Relaxed structures: Cmcm HfTe5(021) on Fm-3m Cu(100)

2 cells of HfTe5(021) on 19 of Cu(100), with [100] along [01-2]; the film is strained by +0.5% and −3.1% in the plane and +2.1% along its normal. The learned potential PET-MAD placed the film on the substrate, for up to three pairs of terminations. DFT then relaxed up to 6 Å on each side of the interface, with the rest of the substrate held and the rest of the film rigid, and the same atoms of each slab alone.

The interface (133 Cu, 8 Hf and 40 Te atoms), relaxed in r2SCAN+rVV10:
181
Lattice="2.5239 7.5718 0 -15.1436 2.5239 0 0 0 38.4" pbc="T T F"
Cu -12.62 2.523 6.6
Cu -10.096 2.523 6.6
Cu -7.572 2.523 6.6
Cu -5.048 2.523 6.6
Cu -2.524 2.523 6.6
Cu 0 2.523 6.6
Cu -12.619 5.047 6.6
Cu -10.096 5.047 6.6
Cu -7.572 5.047 6.6
Cu -5.048 5.047 6.6
Cu -2.524 5.047 6.6
Cu 0 5.047 6.6
Cu -12.619 7.57 6.6
Cu -10.096 7.571 6.6
Cu -7.572 7.571 6.6
Cu -5.048 7.571 6.6
Cu -2.524 7.571 6.6
Cu 0 7.571 6.6
Cu 2.524 7.571 6.6
Cu -6.31 1.261 8.318
Cu -3.787 1.261 8.318
Cu -1.263 1.261 8.318
Cu -13.882 3.784 8.318
Cu -11.358 3.784 8.318
Cu -8.834 3.785 8.318
Cu -6.31 3.784 8.318
Cu -3.787 3.785 8.318
Cu -1.263 3.784 8.318
Cu 1.261 3.785 8.318
Cu -11.358 6.308 8.318
Cu -8.834 6.308 8.318
Cu -6.311 6.308 8.318
Cu -3.787 6.308 8.318
Cu -1.263 6.308 8.318
Cu 1.261 6.308 8.318
Cu -11.358 8.832 8.318
Cu -8.834 8.832 8.318
Cu -6.311 8.832 8.318
Cu 0.001 0.001 10.095
Cu -12.619 2.525 10.095
Cu -10.095 2.525 10.095
Cu -7.571 2.525 10.095
Cu -5.047 2.525 10.095
Cu -2.523 2.525 10.095
Cu 0.001 2.525 10.095
Cu -12.619 5.049 10.095
Cu -10.095 5.049 10.095
Cu -7.571 5.049 10.095
Cu -5.047 5.049 10.095
Cu -2.523 5.049 10.095
Cu 0.001 5.049 10.095
Cu -12.619 7.573 10.095
Cu -10.095 7.573 10.095
Cu -7.571 7.573 10.095
Cu -5.047 7.573 10.095
Cu -2.523 7.573 10.095
Cu 0.001 7.573 10.095
Cu -6.31 1.262 11.849
Cu -3.786 1.262 11.849
Cu -1.262 1.262 11.849
Cu -13.882 3.786 11.849
Cu -11.358 3.786 11.849
Cu -8.834 3.786 11.849
Cu -6.31 3.786 11.849
Cu -3.786 3.786 11.849
Cu -1.262 3.786 11.849
Cu 1.262 3.786 11.849
Cu -11.358 6.31 11.849
Cu -8.834 6.31 11.849
Cu -6.31 6.31 11.849
Cu -3.786 6.31 11.849
Cu -1.262 6.31 11.849
Cu 1.262 6.31 11.849
Cu -11.358 8.834 11.849
Cu -8.834 8.834 11.849
Cu -6.31 8.834 11.849
Cu -12.618 2.515 13.639
Cu -10.09 2.512 13.626
Cu -7.585 2.527 13.631
Cu -5.054 2.534 13.642
Cu -2.524 2.527 13.649
Cu 0.005 2.513 13.628
Cu -12.612 5.027 13.636
Cu -10.094 5.043 13.632
Cu 0.008 5.045 13.644
Cu -7.574 5.051 13.628
Cu -5.065 5.072 13.636
Cu -2.531 5.052 13.634
Cu -12.611 7.562 13.632
Cu -10.082 7.556 13.636
Cu -7.577 7.57 13.639
Cu -5.064 7.581 13.636
Cu -2.531 7.589 13.639
Cu 0.003 7.579 13.633
Cu -12.61 10.081 13.639
Cu -1.242 1.247 15.431
Cu -6.327 1.282 15.407
Cu -3.771 1.279 15.432
Cu -13.897 3.762 15.446
Cu -11.349 3.76 15.416
Cu -8.837 3.784 15.416
Cu -6.324 3.802 15.425
Cu -3.808 3.815 15.405
Cu -1.255 3.777 15.411
Cu -13.863 6.275 15.401
Cu -11.35 6.281 15.447
Cu -8.836 6.292 15.444
Cu -6.345 6.337 15.444
Cu -3.797 6.338 15.42
Cu -1.263 6.327 15.396
Cu 1.272 6.311 15.427
Cu -11.341 8.797 15.415
Cu -8.818 8.822 15.441
Cu -6.335 8.833 15.461
Cu 0.004 5.034 17.132
Cu -12.56 2.447 17.179
Cu -10.058 2.523 17.224
Cu -7.586 2.519 17.171
Cu 0.005 2.527 17.246
Cu -5.145 2.628 17.187
Cu -2.517 2.568 17.165
Cu -12.573 5.022 17.209
Cu -10.09 5.032 17.207
Cu -7.556 5.018 17.18
Cu -5.085 5.11 17.164
Cu -2.602 5.134 17.169
Cu -12.575 7.481 17.197
Cu -10.11 7.537 17.203
Cu 0.022 7.544 17.23
Cu -5.062 7.592 17.174
Cu -2.593 7.585 17.168
Cu -7.555 7.547 17.279
Cu -12.595 10.033 17.254
Te -3.871 1.329 18.923
Te -1.363 3.978 19.026
Te -13.738 3.69 19.084
Te 1.374 6.074 19.126
Te -8.971 7.761 19.519
Te -10.02 3.956 19.602
Te -4.551 4.085 21.301
Hf -11.932 2.493 21.377
Te -3.421 7.841 21.353
Hf -10.563 6.222 21.486
Te -7.786 5.249 21.594
Te -6.578 9.02 21.618
Te -12.004 8.75 21.808
Te -13.188 5.041 22.103
Te -1.02 7.094 22.53
Te -2.255 3.29 22.624
Hf -4.793 2.045 23.41
Hf -3.534 5.829 23.432
Te -7.583 3.041 23.539
Te -9.789 8.094 23.538
Te -10.979 4.236 23.586
Te -6.335 6.814 23.584
Te -5.143 4.286 25.34
Te -3.881 8.072 25.34
Te -0.722 2.942 25.842
Te 0.54 6.728 25.842
Te -3.374 1.662 25.99
Te -2.112 5.448 25.99
Te -14.114 2.777 26.486
Te -12.852 6.563 26.486
Te -8.318 3.006 27.876
Te -7.056 6.792 27.876
Hf 0.668 2.481 28.405
Te -11.626 4.085 28.366
Hf 1.93 6.267 28.405
Te -10.364 7.871 28.366
Te -1.9 1.232 29.206
Te -6.02 2.234 29.218
Te -0.638 5.017 29.206
Te -4.758 6.02 29.218
Hf -7.33 4.773 29.99
Hf -6.068 8.559 29.99
Te -11.331 1.892 30.258
Te -10.069 5.678 30.258
Te -14.775 3.002 30.562
Te -13.513 6.788 30.562
Te -8.768 3.137 31.925
Te -7.506 6.923 31.925

The strained slab of Cmcm HfTe5(021) alone (8 Hf and 40 Te atoms), relaxed in r2SCAN+rVV10:
48
Lattice="2.5239 7.5718 0 -15.1436 2.5239 0 0 0 25.6" pbc="T T F"
Te -13.47 2.8 6.514
Te -12.208 6.586 6.514
Te 0.358 2.833 6.853
Te 1.621 6.619 6.854
Te -10.506 3.929 7.013
Te -9.245 7.714 7.013
Te -4.543 4.067 8.412
Te -3.281 7.853 8.412
Te -7.964 5.194 8.822
Te -6.702 8.98 8.822
Hf -12.046 2.322 9.066
Hf -10.784 6.108 9.066
Te -13.345 4.861 9.72
Te -12.083 8.646 9.72
Te -2.263 3.306 9.765
Te -1.001 7.092 9.765
Hf -4.81 2.056 10.538
Hf -3.548 5.842 10.538
Te -7.605 2.973 10.679
Te -6.343 6.759 10.679
Te -11.041 4.08 11.172
Te -9.779 7.866 11.172
Te -5.208 4.29 12.476
Te -3.946 8.076 12.476
Te -0.786 2.946 12.978
Te 0.476 6.732 12.978
Te -3.438 1.667 13.126
Te -2.176 5.453 13.126
Te -14.179 2.782 13.622
Te -12.917 6.568 13.622
Te -8.382 3.01 15.012
Te -7.12 6.796 15.012
Hf 0.603 2.485 15.541
Te -11.69 4.089 15.502
Hf 1.865 6.271 15.541
Te -10.428 7.875 15.502
Te -1.964 1.236 16.342
Te -0.702 5.022 16.342
Te -6.085 2.239 16.355
Te -4.822 6.024 16.355
Hf -7.394 4.778 17.126
Hf -6.132 8.564 17.126
Te -10.134 5.682 17.394
Te -8.872 9.468 17.394
Te -14.839 3.006 17.698
Te -13.577 6.792 17.698
Te -8.833 3.141 19.061
Te -7.571 6.927 19.061

The interface (133 Cu, 8 Hf and 40 Te atoms), relaxed in r2SCAN+rVV10:
181
Lattice="2.5239 7.5718 0 -15.1436 2.5239 0 0 0 38.4" pbc="T T F"
Cu -12.62 2.523 6.942
Cu -10.096 2.523 6.942
Cu -7.572 2.523 6.942
Cu -5.048 2.523 6.942
Cu -2.524 2.523 6.942
Cu 0 2.523 6.942
Cu -12.619 5.047 6.942
Cu -10.096 5.047 6.942
Cu -7.572 5.047 6.942
Cu -5.048 5.047 6.942
Cu -2.524 5.047 6.942
Cu 0 5.047 6.942
Cu -12.619 7.57 6.942
Cu -10.096 7.571 6.942
Cu -7.572 7.571 6.942
Cu -5.048 7.571 6.942
Cu -2.524 7.571 6.942
Cu 0 7.571 6.942
Cu 2.524 7.571 6.942
Cu -6.31 1.261 8.66
Cu -3.787 1.261 8.66
Cu -1.263 1.261 8.66
Cu -13.882 3.784 8.66
Cu -11.358 3.784 8.66
Cu -8.834 3.785 8.66
Cu -6.31 3.784 8.66
Cu -3.787 3.785 8.66
Cu -1.263 3.784 8.66
Cu 1.261 3.785 8.66
Cu -11.358 6.308 8.66
Cu -8.834 6.308 8.66
Cu -6.311 6.308 8.66
Cu -3.787 6.308 8.66
Cu -1.263 6.308 8.66
Cu 1.261 6.308 8.66
Cu -11.358 8.832 8.66
Cu -8.834 8.832 8.66
Cu -6.311 8.832 8.66
Cu 0.001 0.001 10.438
Cu -12.619 2.525 10.438
Cu -10.095 2.525 10.438
Cu -7.571 2.525 10.438
Cu -5.047 2.525 10.438
Cu -2.523 2.525 10.438
Cu 0.001 2.525 10.438
Cu -12.619 5.049 10.438
Cu -10.095 5.049 10.438
Cu -7.571 5.049 10.438
Cu -5.047 5.049 10.438
Cu -2.523 5.049 10.438
Cu 0.001 5.049 10.438
Cu -12.619 7.573 10.438
Cu -10.095 7.573 10.438
Cu -7.571 7.573 10.438
Cu -5.047 7.573 10.438
Cu -2.523 7.573 10.438
Cu 0.001 7.573 10.438
Cu -6.31 1.262 12.192
Cu -3.786 1.262 12.192
Cu -1.262 1.262 12.192
Cu -13.882 3.786 12.192
Cu -11.358 3.786 12.192
Cu -8.834 3.786 12.192
Cu -6.31 3.786 12.192
Cu -3.786 3.786 12.192
Cu -1.262 3.786 12.192
Cu 1.262 3.786 12.192
Cu -11.358 6.31 12.192
Cu -8.834 6.31 12.192
Cu -6.31 6.31 12.192
Cu -3.786 6.31 12.192
Cu -1.262 6.31 12.192
Cu 1.262 6.31 12.192
Cu -11.358 8.834 12.192
Cu -8.834 8.834 12.192
Cu -6.31 8.834 12.192
Cu -15.126 2.523 13.996
Cu -12.618 2.521 13.994
Cu -10.101 2.521 13.991
Cu -7.598 2.544 13.982
Cu -5.062 2.538 13.974
Cu -2.524 2.524 13.972
Cu 0.013 2.503 13.982
Cu -12.611 5.036 13.99
Cu -10.094 5.048 13.999
Cu -2.532 5.042 13.973
Cu 0.015 5.028 13.972
Cu -7.585 5.055 13.994
Cu -5.065 5.054 13.982
Cu -12.608 7.557 13.988
Cu -10.096 7.573 14.002
Cu -7.566 7.572 13.99
Cu -5.064 7.594 13.981
Cu -2.532 7.581 13.981
Cu 0.013 7.562 13.977
Cu -3.773 1.282 15.738
Cu -1.267 3.756 15.749
Cu -3.809 6.319 15.741
Cu -1.254 6.288 15.723
Cu -6.335 1.306 15.752
Cu -1.264 1.259 15.776
Cu -13.871 3.793 15.828
Cu -11.35 3.779 15.809
Cu -8.873 3.783 15.825
Cu -6.333 3.798 15.78
Cu -3.803 3.786 15.775
Cu -13.874 6.266 15.79
Cu -11.359 6.302 15.798
Cu -8.829 6.314 15.794
Cu -6.293 6.332 15.802
Cu 1.293 6.282 15.762
Cu -11.359 8.828 15.818
Cu -8.827 8.832 15.789
Cu -6.321 8.85 15.819
Cu -2.505 7.578 17.398
Cu -7.627 2.569 17.547
Cu -0.02 4.997 17.461
Cu -7.575 5.054 17.539
Cu -5.12 5.108 17.532
Cu -2.496 5.093 17.505
Cu -7.516 7.542 17.546
Cu -0.05 7.491 17.497
Cu -10.029 7.621 17.549
Cu -12.628 2.541 17.568
Cu -5.114 2.516 17.561
Cu 0.001 2.523 17.625
Cu -2.575 2.566 17.565
Cu -12.622 5.027 17.61
Cu -10.034 4.993 17.597
Cu -12.641 7.559 17.613
Cu -5.016 7.634 17.589
Cu -12.577 10.056 17.558
Cu -10.118 2.465 17.663
Te -1.416 1.131 19.378
Te -11.155 6.357 19.44
Te -3.854 4.115 19.503
Te -3.073 7.996 19.788
Te 0.413 5.134 19.899
Te -11.531 2.343 20.032
Te -13.796 5.035 21.024
Hf -3.479 1.846 21.408
Hf -2.098 5.632 21.431
Te -8.654 5.533 21.666
Te -12.313 9.373 21.691
Te -9.69 1.712 22.093
Hf -11.132 4.316 22.398
Hf -9.8 8.008 22.418
Te -1.072 3.159 22.603
Te -4.016 4.131 23.006
Te -0.024 7.114 22.963
Te -2.777 7.896 23.116
Te -13.24 2.874 23.874
Te -11.799 6.603 24.032
Te -7.608 5.225 25.16
Te -6.346 9.011 25.16
Te -10.26 3.946 25.308
Te -8.998 7.732 25.308
Te -5.874 2.581 25.787
Te -4.612 6.367 25.787
Te -0.035 2.772 27.083
Te 1.227 6.557 27.083
Te -3.45 3.89 27.551
Te -2.188 7.676 27.551
Hf -6.252 4.808 27.736
Hf -4.99 8.594 27.736
Te -8.797 3.557 28.544
Te -12.886 4.517 28.498
Te -7.535 7.343 28.544
Te -11.624 8.303 28.498
Hf -0.28 0.738 29.213
Hf 0.982 4.524 29.213
Te -3.108 1.677 29.408
Te -1.847 5.463 29.408
Te -6.502 2.788 29.867
Te -5.24 6.574 29.867
Te -0.532 2.915 31.246
Te 0.73 6.701 31.246
Te -11.386 4.011 31.392
Te -10.123 7.797 31.392
Te -13.945 2.764 31.753
Te -12.683 6.55 31.753

The strained slab of Cmcm HfTe5(021) alone (8 Hf and 40 Te atoms), relaxed in r2SCAN+rVV10:
48
Lattice="2.5239 7.5718 0 -15.1436 2.5239 0 0 0 25.6" pbc="T T F"
Te -2.444 3.847 6.489
Te -1.177 7.631 6.49
Te -12.665 2.66 7.862
Te -11.403 6.445 7.863
Te -1.007 1.271 8.15
Te 0.256 5.059 8.15
Hf -3.762 2.17 8.455
Hf -2.501 5.954 8.455
Te -10.409 1.913 9.251
Te -5.061 4.697 9.308
Te -9.147 5.699 9.251
Te -3.802 8.484 9.298
Te 0.603 2.85 10.024
Hf -11.715 4.449 10.006
Te 1.865 6.636 10.026
Hf -10.453 8.235 10.006
Te -2.717 3.924 10.568
Te -1.463 7.712 10.569
Te -13.397 2.905 11.901
Te -12.135 6.691 11.9
Te -9.003 1.53 12.484
Te -7.741 5.316 12.484
Te -10.393 4.037 12.631
Te -9.131 7.823 12.631
Te -6.007 2.672 13.111
Te -4.745 6.458 13.111
Te -0.168 2.862 14.407
Te 1.094 6.648 14.407
Te -3.583 3.981 14.875
Te -2.321 7.767 14.875
Hf -6.385 4.899 15.06
Hf -5.123 8.684 15.06
Te -13.018 4.608 15.822
Te -11.756 8.394 15.822
Te -8.93 3.648 15.868
Te -7.668 7.434 15.868
Hf -0.413 0.829 16.537
Hf 0.849 4.615 16.537
Te -3.241 1.768 16.732
Te -1.979 5.554 16.732
Te -6.635 2.879 17.191
Te -5.373 6.665 17.191
Te -0.665 3.006 18.57
Te 0.597 6.792 18.57
Te -11.518 4.102 18.716
Te -10.256 7.888 18.716
Te -14.078 2.855 19.076
Te -12.816 6.641 19.076
